Relaxed structures: HfC on InGaAs2(001)

The contact is strained to fit the semiconductor's face, in one or more orientations, and the learned potential PET-MAD chose the terminations. DFT then relaxed each cell, with the semiconductor's middle held.

A periodic cell with two interfaces (As46C45Ga20Hf54In21), relaxed in r2SCAN:
186
Lattice="4.1541 4.1541 0 -12.4624 8.3083 0 6.132 -1.2852 40.9154" pbc="T T T"
As -6.231 4.154 0
As -2.077 4.154 0
As 2.077 4.154 0
As -10.385 8.308 0
As -6.231 8.308 0
In -2.077 2.077 1.597
In 2.077 2.077 1.597
In -6.231 6.231 1.597
In -2.077 6.231 1.597
In -6.231 10.385 1.597
As 0 2.077 3.195
As -8.308 6.231 3.195
As -4.154 6.231 3.195
As 0 6.231 3.195
As -8.308 10.385 3.195
Ga -4.154 4.154 4.557
Ga 0 4.154 4.557
Ga 4.154 4.154 4.557
Ga -8.308 8.308 4.557
Ga -4.154 8.308 4.557
As -2.048 4.085 5.905
As 2.057 4.177 5.94
As -6.232 8.303 5.884
As -2.069 8.324 5.919
As -10.411 8.308 5.957
In -2.001 6.181 7.426
In -6.345 6.266 7.513
In -6.189 10.334 7.52
In -2.045 2.068 7.61
In 1.962 2.113 7.553
As -4.125 6.34 8.856
As -8.354 10.129 8.953
As 0.016 6.346 9.138
As -0.066 1.992 9.327
As -8.33 6.195 9.267
Ga 4.258 3.86 10.222
Ga -4.201 4.368 10.237
Ga -3.862 8.179 10.429
Ga -8.492 8.261 10.638
In 0.497 5.57 11.607
Ga -0.425 2.66 11.761
As 1.871 0.277 11.914
As 2.58 3.644 11.947
As -1.888 8.288 11.882
As -2.567 4.782 11.981
As -6.963 9.534 12.007
As -5.367 7.311 12.069
Hf 1.468 2.159 13.934
Hf 4.695 3.092 13.93
Hf -3.154 6.775 13.894
Hf 0.083 7.693 13.944
Hf -8.69 8.184 13.948
Hf -0.878 4.443 13.998
Hf 2.378 5.376 13.991
Hf -6.384 5.836 14.005
Hf -5.466 9.07 14.102
C 3.309 1.679 15.093
C -2.254 3.084 15.126
C 1.007 3.997 15.119
C 4.224 4.932 15.116
C -4.554 5.382 15.107
C -1.324 6.304 15.104
C -3.596 8.6 15.142
C -5.934 10.963 15.129
C -6.846 7.715 15.159
Hf 1.907 0.304 16.563
Hf -0.392 2.605 16.579
Hf 2.833 3.539 16.573
Hf -2.706 4.921 16.568
Hf 0.517 5.845 16.578
Hf -4.998 7.216 16.593
Hf -1.779 8.137 16.564
Hf -7.331 9.543 16.59
Hf -4.083 10.468 16.597
C 1.456 2.161 17.817
C 4.689 3.088 17.822
C -0.855 4.467 17.822
C 2.38 5.385 17.82
C -6.389 5.849 17.828
C -3.157 6.769 17.83
C 0.074 7.692 17.822
C -8.697 8.163 17.827
C -5.465 9.084 17.833
Hf 3.295 1.694 19.195
Hf -2.242 3.079 19.191
Hf 0.989 4.002 19.194
Hf 4.222 4.924 19.193
Hf -4.547 5.382 19.194
Hf -1.319 6.309 19.192
Hf -6.854 7.693 19.202
Hf -3.624 8.614 19.199
Hf -5.935 10.926 19.198
C 1.916 0.313 20.496
C -0.39 2.624 20.496
C 2.843 3.547 20.495
C -2.698 4.927 20.498
C 0.537 5.851 20.495
C -5.007 7.238 20.502
C -1.774 8.159 20.498
C -7.314 9.546 20.5
C -4.081 10.469 20.503
Hf 3.762 -0.146 21.818
Hf 1.456 2.161 21.817
Hf 4.688 3.083 21.811
Hf -0.851 4.471 21.815
Hf 2.379 5.392 21.812
Hf -6.391 5.85 21.818
Hf -3.16 6.773 21.818
Hf 0.07 7.7 21.81
Hf -5.467 9.082 21.819
C 3.302 1.699 23.163
C 6.541 2.62 23.175
C -2.231 3.081 23.177
C 0.994 4.009 23.174
C 4.224 4.937 23.172
C -4.546 5.399 23.17
C -1.312 6.315 23.163
C -6.851 7.701 23.181
C -3.622 8.627 23.179
Hf 5.148 1.247 24.419
Hf -0.386 2.625 24.426
Hf 2.857 3.553 24.418
Hf 6.072 4.47 24.421
Hf -2.702 4.934 24.418
Hf 0.535 5.866 24.418
Hf -4.999 7.239 24.429
Hf -1.766 8.164 24.42
Hf -4.081 10.477 24.433
C 4.642 3.071 25.819
C 0.047 7.67 25.83
C 3.767 -0.169 25.879
C 1.458 2.184 25.897
C -0.82 4.475 25.899
C -3.192 6.782 25.863
C 2.41 5.411 25.961
C -5.433 9.108 25.95
C -2.208 10.029 25.952
Hf 3.338 1.712 26.962
Hf 6.502 2.678 27.007
Hf 0.986 3.986 26.991
Hf 4.266 4.927 27.04
Hf -4.479 5.368 27.017
Hf -1.318 6.351 26.955
Hf 1.923 7.269 27.022
Hf -6.841 7.687 27.035
Hf -3.628 8.612 27.027
As -0.277 2.795 29.036
As -4.692 7.139 29.045
As 4.44 2.934 29.055
As 0.082 7.072 29.067
As -4.253 11.017 29.073
In 4.044 0.769 30.568
In -0.119 4.949 30.614
In -4.276 5.014 30.629
In 4.064 4.93 30.73
In -4.248 9.07 30.793
As -2.188 4.978 32.23
As 6.074 0.788 32.275
As 1.947 4.919 32.252
As 6.169 4.971 32.264
As -2.14 9.08 32.309
Ga 6.121 2.876 33.619
Ga -6.343 7.026 33.645
Ga 1.969 7.027 33.588
Ga 1.979 2.871 33.65
Ga -2.158 7.012 33.656
As -0.116 2.869 34.981
As 4.057 2.876 34.998
As 8.195 2.865 34.995
As -4.253 7.022 34.992
As -0.082 7.021 34.996
In 4.055 0.792 36.593
In -0.099 4.946 36.593
In 4.055 4.946 36.593
In -4.253 9.1 36.593
In -0.099 9.1 36.593
As 6.132 0.792 38.19
As -2.176 4.946 38.19
As 1.978 4.946 38.19
As 6.132 4.946 38.19
As -2.176 9.1 38.19
Ga 1.978 2.869 39.553
Ga 6.132 2.869 39.553
Ga -6.33 7.023 39.553
Ga -2.176 7.023 39.553
Ga 1.978 7.023 39.553
